Relaxed surfaces of CsTi3O6 (Cmcm)

Miller indices refer to the conventional cell with roughly a = 9.1 Å, b = 5.2 Å, c = 14.2 Å. A slab's termination, or an adsorbate's site, needn't be the most stable one. Unless it was free, the lattice is the bulk crystal's, which may come from another functional.

A (001) slab (4 Cs, 24 O and 12 Ti atoms, net moment 4 μB), relaxed in r2SCAN:
40
Lattice="5.1484 0 0 0.0358 8.9378 0 0 0 30.7089" pbc="T T F"
Cs 0.819 1.547 8.532
O 4.357 4.459 10.712
O 1.741 5.987 10.712
O 1.735 0.04 10.76
O 4.287 1.53 10.801
O 1.734 2.948 10.805
O 4.338 7.484 10.761
Ti 0.033 5.961 11.594
Ti 2.617 4.455 11.738
Ti 2.563 7.455 11.721
Ti 0.001 0.019 11.834
Ti 2.617 1.475 11.845
Ti 5.126 3.045 11.864
O 3.469 5.951 12.684
O 0.909 7.394 12.74
O 0.862 1.475 12.815
O 3.426 2.957 12.847
O 0.844 4.493 12.754
O 3.448 8.881 12.803
Cs 4.328 7.345 15.288
Cs 1.735 2.876 15.421
O 0.856 4.412 17.905
O 3.454 5.944 17.894
O 0.87 7.426 17.862
O 3.4 0.024 17.955
O 0.877 1.482 18.025
O 3.465 2.925 17.969
Ti 2.569 7.514 18.845
Ti 2.593 4.488 18.875
Ti 0.06 5.944 18.863
Ti 5.119 2.986 18.988
Ti 0.061 8.924 18.971
Ti 2.589 1.493 19.115
O 1.746 3.015 19.948
O 4.328 4.509 19.949
O 1.731 5.999 19.908
O 4.326 7.417 19.904
O 4.298 1.518 19.997
O 1.8 8.927 19.997
Cs 3.411 6.016 22.177
